Relaxed crystal structures

LiCrS2 (Fd-3m), relaxed in r2SCAN:
{"group": "Fd-3m", "origin": 2, "cell": {"a": 10.03}, "sites": [["Li", "16c", 0, 0, 0], ["Cr", "16d", 0.5, 0.5, 0.5], ["S", "32e", 0.2582, 0.2582, 0.2582]]}

SrCr2S4 (Imma), relaxed in r2SCAN:
{"group": "Imma", "cell": {"a": 7.416, "b": 7.568, "c": 10.414}, "sites": [["Sr", "4a", 0, 0, 0], ["Cr", "4b", 0, 0, 0.5], ["Cr", "4c", 0.25, 0.25, 0.25], ["S", "8h", 0, 0.033, 0.269], ["S", "8i", 0.2121, 0.25, 0.4875]]}

PbCr2S4 (Fd-3m), relaxed in r2SCAN:
{"group": "Fd-3m", "origin": 2, "cell": {"a": 10.683}, "sites": [["Pb", "8a", 0.125, 0.125, 0.125], ["Cr", "16d", 0.5, 0.5, 0.5], ["S", "32e", 0.2719, 0.2719, 0.2719]]}

Cr2SnS4 (Imma), relaxed in r2SCAN:
{"group": "Imma", "cell": {"a": 7.294, "b": 7.486, "c": 10.264}, "sites": [["Sn", "4a", 0, 0, 0], ["Cr", "4b", 0, 0, 0.5], ["Cr", "4c", 0.25, 0.25, 0.25], ["S", "8h", 0, 0.0311, 0.2628], ["S", "8i", 0.222, 0.25, 0.4877]]}

CrAsS (P213), relaxed in r2SCAN:
{"group": "P2_13", "cell": {"a": 5.951}, "sites": [["Cr", "4a", 0.992, 0.992, 0.992], ["As", "4a", 0.6143, 0.6143, 0.6143], ["S", "4a", 0.3919, 0.3919, 0.3919]]}

CrSbS (P213), relaxed in r2SCAN:
{"group": "P2_13", "cell": {"a": 6.223}, "sites": [["Cr", "4a", 0.9775, 0.9775, 0.9775], ["Sb", "4a", 0.6204, 0.6204, 0.6204], ["S", "4a", 0.3873, 0.3873, 0.3873]]}

CrAsS (P21/c), relaxed in r2SCAN:
{"group": "P2_1/c", "cell": {"a": 6.116, "b": 5.975, "c": 6.088, "beta": 105.05}, "sites": [["Cr", "4e", 0.2617, 0.0071, 0.2562], ["As", "4e", 0.1526, 0.6185, 0.3453], ["S", "4e", 0.3442, 0.3854, 0.1573]]}

CrS3 (Pnnm), relaxed in r2SCAN:
{"group": "Pnnm", "cell": {"a": 4.691, "b": 5.771, "c": 10.773}, "sites": [["Cr", "4e", 0, 0, 0.335], ["S", "4g", 0.1781, 0.3912, 0], ["S", "8h", 0.1751, 0.391, 0.328]]}

CrAsS (Pca21), relaxed in r2SCAN:
{"group": "Pca2_1", "cell": {"a": 5.943, "b": 5.961, "c": 5.939}, "sites": [["Cr", "4a", 0.9933, 0.2612, 0.008], ["As", "4a", 0.6146, 0.8634, 0.619], ["S", "4a", 0.3912, 0.6386, 0.3965]]}
